Relaxed structures: BaCdOS

In BaCdOS, a fraction x of the Cd atoms was replaced by Zn. Every composition used one cell of 16 atoms with 4 of these sites, and the atoms and the lattice relaxed.

BaCdOS (P63mc), relaxed in PBEsol (Quantum ESPRESSO):
{"group": "P6_3mc", "cell": {"a": 4.187, "c": 12.289}, "sites": [["Ba", "2b", "1/3", "2/3", 0], ["Cd", "2a", 0, 0, 0.2651], ["O", "2a", 0, 0, 0.4379], ["S", "2b", 0.3333, 0.6666, 0.6921]]}

BaZnOS (Cmc21), relaxed in PBEsol (Quantum ESPRESSO):
{"group": "Cmc2_1", "cell": {"a": 4.033, "b": 6.984, "c": 11.918}, "sites": [["Ba", "4a", 0, 0.3333, 0.4999], ["O", "4a", 0, 0.0001, 0.9252], ["S", "4a", 0, 0.3333, 0.2031], ["Zn", "4a", 0, 0, 0.2669]]}
